Relaxed structures from a DFT study of the ligand transfer F* + Si(CH3)4 → CH3* + SiF(CH3)3, which hands CH3 to a top Si atom (originally bonded to 3 O and 1 F) on α-cristobalite SiO2(101) with 4.9 F per nm²

They can include metastable forms and reference structures, such as a clean host or a free molecule. Learned potentials proposed many of the starting structures, and made any amorphous part.

A slab (C4F8H20O56Si33), relaxed in r2SCAN+rVV10 with the first 40 atoms held:
121
Lattice="12.8567 0 0 -2.0524 12.6918 0 0 0 25" pbc="T T F"
H 7.08 2.814 6
H 3.353 5.987 6
H -0.375 9.16 6
H 8.755 12.333 6
H 1.73 0.184 6.474
H 10.859 3.357 6.474
H 7.132 6.53 6.474
H 3.405 9.703 6.474
O 5.86 1.102 7.332
O 2.133 4.275 7.332
O 11.262 7.448 7.332
O 7.535 10.621 7.332
Si 6.589 2.542 7.355
Si 2.862 5.715 7.355
Si -0.866 8.888 7.355
Si 8.264 12.061 7.355
Si 2.254 0.295 7.843
O 9.267 0.518 7.774
Si 11.383 3.467 7.843
O 5.539 3.691 7.774
Si 7.656 6.64 7.843
O 1.812 6.864 7.774
Si 3.929 9.813 7.843
O 10.941 10.037 7.774
O 0 2.816 7.898
O 9.129 5.989 7.898
O 5.402 9.162 7.898
O 1.675 12.335 7.898
Si 5.232 0.017 8.345
O 2.383 1.84 8.29
Si 1.505 3.19 8.345
O 11.512 5.013 8.29
Si 10.634 6.363 8.345
O 7.785 8.186 8.29
Si 6.907 9.536 8.345
O 4.058 11.358 8.29
O 7.806 2.577 8.414
O 4.078 5.75 8.414
O 0.351 8.923 8.414
O 9.481 12.096 8.414
Si 9.104 1.719 8.845
Si 5.377 4.892 8.845
Si 1.65 8.065 8.846
Si 10.778 11.238 8.845
O 10.408 2.673 8.865
O 6.68 5.847 8.865
O 2.953 9.02 8.865
O -0.774 12.192 8.865
O 5.261 0.644 9.834
O 1.531 3.817 9.835
O 10.665 6.99 9.835
O 6.938 10.168 9.832
O 8.898 1.124 10.329
O 5.182 4.299 10.331
O 1.451 7.473 10.332
O 10.575 10.643 10.33
Si 4.696 0.363 11.319
O 0.218 2.107 11.308
Si 0.966 3.54 11.32
O 9.35 5.279 11.304
Si 10.098 6.711 11.319
O 5.625 8.451 11.289
Si 6.371 9.885 11.315
O 1.899 11.621 11.305
O 3.648 1.518 11.728
O -0.073 4.701 11.731
O 9.056 7.873 11.724
O 5.327 11.044 11.726
Si 9.5 1.277 11.822
Si 5.777 4.454 11.827
Si 2.046 7.627 11.828
Si -1.682 10.797 11.824
O 10.968 0.612 11.898
O 7.246 3.795 11.919
O 3.516 6.969 11.91
O -0.213 10.135 11.901
O 9.648 2.831 12.236
O 5.915 6.009 12.241
O 2.191 9.181 12.246
O -1.537 12.351 12.238
Si 12.478 0.993 12.307
Si 8.761 4.169 12.313
Si 5.029 7.347 12.303
Si 1.297 10.514 12.309
O 5.903 0.397 12.389
O 2.175 3.566 12.388
O 11.301 6.741 12.393
O 7.576 9.914 12.386
O 8.51 0.505 12.83
Si 3.486 2.723 12.79
O 4.783 3.67 12.819
Si -0.241 5.903 12.798
O 1.048 6.86 12.828
Si 8.888 9.074 12.791
O 10.184 10.026 12.83
Si 5.162 12.246 12.793
F 12.523 1.567 13.769
F 8.833 4.747 13.772
F 5.105 7.953 13.753
F 1.342 11.096 13.768
F 3.293 2.138 14.231
F -0.439 5.31 14.234
F 8.687 8.479 14.227
F 4.963 11.652 14.229
H 3.112 5.188 14.505
H 6.048 4.289 15.053
H 3.22 6.854 15.077
H 6.374 6.022 15.202
C 3.1 5.817 15.399
C 6.083 5.126 15.754
H 2.106 5.724 15.843
H 6.879 4.915 16.473
Si 4.438 5.339 16.629
H 3.868 2.922 16.724
H 4.847 7.652 17.431
C 3.977 3.726 17.456
C 4.587 6.701 17.903
H 3.031 3.812 17.995
H 4.74 3.42 18.175
H 3.649 6.846 18.444
H 5.361 6.474 18.639

A slab (C4F8H20O56Si33), relaxed in r2SCAN+rVV10 with the first 40 atoms held:
121
Lattice="12.8567 0 0 -2.0524 12.6918 0 0 0 25" pbc="T T F"
H 7.08 2.814 6
H 3.353 5.987 6
H -0.375 9.16 6
H 8.755 12.333 6
H 1.73 0.184 6.474
H 10.859 3.357 6.474
H 7.132 6.53 6.474
H 3.405 9.703 6.474
O 5.86 1.102 7.332
O 2.133 4.275 7.332
O 11.262 7.448 7.332
O 7.535 10.621 7.332
Si 6.589 2.542 7.355
Si 2.862 5.715 7.355
Si -0.866 8.888 7.355
Si 8.264 12.061 7.355
Si 2.254 0.295 7.843
O 9.267 0.518 7.774
Si 11.383 3.467 7.843
O 5.539 3.691 7.774
Si 7.656 6.64 7.843
O 1.812 6.864 7.774
Si 3.929 9.813 7.843
O 10.941 10.037 7.774
O 0 2.816 7.898
O 9.129 5.989 7.898
O 5.402 9.162 7.898
O 1.675 12.335 7.898
Si 5.232 0.017 8.345
O 2.383 1.84 8.29
Si 1.505 3.19 8.345
O 11.512 5.013 8.29
Si 10.634 6.363 8.345
O 7.785 8.186 8.29
Si 6.907 9.536 8.345
O 4.058 11.358 8.29
O 7.806 2.577 8.414
O 4.078 5.75 8.414
O 0.351 8.923 8.414
O 9.481 12.096 8.414
Si 9.104 1.719 8.845
Si 5.376 4.892 8.847
Si 1.65 8.065 8.845
Si 10.778 11.238 8.845
O 10.407 2.674 8.866
O 6.681 5.846 8.865
O 2.953 9.021 8.865
O -0.774 12.193 8.865
O 5.268 0.645 9.833
O 1.531 3.817 9.834
O 10.664 6.989 9.835
O 6.937 10.166 9.833
O 8.901 1.124 10.33
O 5.171 4.306 10.335
O 1.452 7.472 10.331
O 10.574 10.644 10.33
Si 4.698 0.364 11.314
O 0.22 2.111 11.315
Si 0.97 3.543 11.322
O 9.352 5.279 11.309
Si 10.098 6.712 11.32
O 5.634 8.441 11.294
Si 6.371 9.88 11.317
O 1.894 11.626 11.299
O 3.651 1.524 11.712
O -0.067 4.705 11.734
O 9.056 7.874 11.725
O 5.324 11.036 11.727
Si 9.5 1.275 11.825
Si 5.772 4.452 11.83
Si 2.05 7.632 11.826
Si -1.682 10.798 11.823
O 10.971 0.617 11.905
O 7.243 3.793 11.9
O 3.518 6.972 11.911
O -0.213 10.135 11.9
O 9.642 2.829 12.241
O 2.194 9.187 12.238
O -1.536 12.352 12.238
Si 12.481 0.995 12.312
Si 8.753 4.167 12.309
O 5.91 6.002 12.263
Si 5.03 7.347 12.314
Si 1.297 10.518 12.304
O 5.901 0.393 12.388
O 2.183 3.571 12.386
O 11.301 6.743 12.393
O 7.577 9.916 12.388
O 8.509 0.499 12.827
Si 3.489 2.719 12.784
O 4.792 3.659 12.831
Si -0.239 5.91 12.797
O 1.047 6.871 12.827
Si 8.889 9.075 12.793
O 10.184 10.027 12.83
Si 5.16 12.24 12.792
F 12.533 1.566 13.775
F 8.801 4.742 13.771
F 5.103 7.963 13.758
F 1.342 11.1 13.764
F 3.279 2.11 14.213
F -0.432 5.322 14.236
F 8.69 8.48 14.228
F 4.962 11.648 14.228
H 3.068 5.151 14.448
H 4.121 6.25 15.347
H 2.382 6.539 15.283
C 3.145 5.76 15.351
H 1.37 3.059 15.945
H 4.489 2.91 16.302
H 0.477 4.389 16.679
C 1.348 3.742 16.798
Si 2.924 4.743 16.915
C 4.399 3.611 17.133
H 5.329 4.182 17.194
H 1.196 3.14 17.697
H 4.312 3.024 18.051
H 1.971 6.594 18.274
C 2.831 5.926 18.362
H 3.728 6.549 18.414
H 2.741 5.395 19.312

A slab (CF7H11O56Si32), relaxed in r2SCAN+rVV10 with the first 40 atoms held:
107
Lattice="12.8567 0 0 -2.0524 12.6918 0 0 0 25" pbc="T T F"
H 7.08 2.814 6
H 3.353 5.987 6
H -0.375 9.16 6
H 8.755 12.333 6
H 1.73 0.184 6.474
H 10.859 3.357 6.474
H 7.132 6.53 6.474
H 3.405 9.703 6.474
O 5.86 1.102 7.332
O 2.133 4.275 7.332
O 11.262 7.448 7.332
O 7.535 10.621 7.332
Si 6.589 2.542 7.355
Si 2.862 5.715 7.355
Si -0.866 8.888 7.355
Si 8.264 12.061 7.355
Si 2.254 0.295 7.843
O 9.267 0.518 7.774
Si 11.383 3.467 7.843
O 5.539 3.691 7.774
Si 7.656 6.64 7.843
O 1.812 6.864 7.774
Si 3.929 9.813 7.843
O 10.941 10.037 7.774
O 0 2.816 7.898
O 9.129 5.989 7.898
O 5.402 9.162 7.898
O 1.675 12.335 7.898
Si 5.232 0.017 8.345
O 2.383 1.84 8.29
Si 1.505 3.19 8.345
O 11.512 5.013 8.29
Si 10.634 6.363 8.345
O 7.785 8.186 8.29
Si 6.907 9.536 8.345
O 4.058 11.358 8.29
O 7.806 2.577 8.414
O 4.078 5.75 8.414
O 0.351 8.923 8.414
O 9.481 12.096 8.414
Si 9.104 1.719 8.844
Si 5.375 4.89 8.847
Si 1.649 8.064 8.845
Si 10.779 11.238 8.844
O 10.407 2.674 8.866
O 6.68 5.846 8.865
O 2.953 9.019 8.866
O -0.774 12.192 8.866
O 5.266 0.65 9.831
O 1.539 3.819 9.832
O 10.664 6.988 9.836
O 6.937 10.163 9.835
O 8.905 1.124 10.33
O 5.167 4.296 10.329
O 1.445 7.477 10.333
O 10.575 10.645 10.33
Si 4.7 0.37 11.316
O 0.246 2.102 11.309
Si 1.002 3.535 11.326
O 9.373 5.268 11.316
Si 10.115 6.703 11.325
O 5.662 8.43 11.312
Si 6.388 9.873 11.323
O 1.924 11.613 11.291
O 3.653 1.511 11.741
O -0.054 4.688 11.734
O 9.07 7.859 11.744
O 5.333 11.017 11.745
Si 9.51 1.271 11.821
Si 5.769 4.425 11.825
Si 2.059 7.622 11.822
Si -1.668 10.793 11.818
O 10.984 0.618 11.892
O 7.251 3.779 11.873
O 3.53 6.965 11.883
O -0.197 10.135 11.884
O 5.919 5.98 12.25
O -1.525 12.345 12.244
Si 12.495 0.992 12.299
O 9.647 2.821 12.251
Si 8.752 4.157 12.303
Si 5.041 7.322 12.305
O 2.2 9.174 12.251
Si 1.313 10.513 12.292
O 5.917 0.391 12.38
O 2.205 3.568 12.39
O 11.33 6.739 12.386
O 7.603 9.918 12.384
O 8.528 0.483 12.825
O 4.804 3.642 12.837
Si -0.218 5.893 12.793
O 1.079 6.843 12.834
Si 8.908 9.071 12.798
O 10.21 10.014 12.832
Si 5.171 12.237 12.791
Si 3.489 2.684 12.871
F 12.542 1.556 13.769
F 8.778 4.729 13.768
F 5.075 7.903 13.767
F 1.347 11.107 13.751
F -0.419 5.309 14.234
F 8.702 8.493 14.24
F 4.96 11.669 14.238
C 3.242 2 14.547
H 2.34 1.387 14.588
H 4.088 1.377 14.843
H 3.136 2.804 15.278
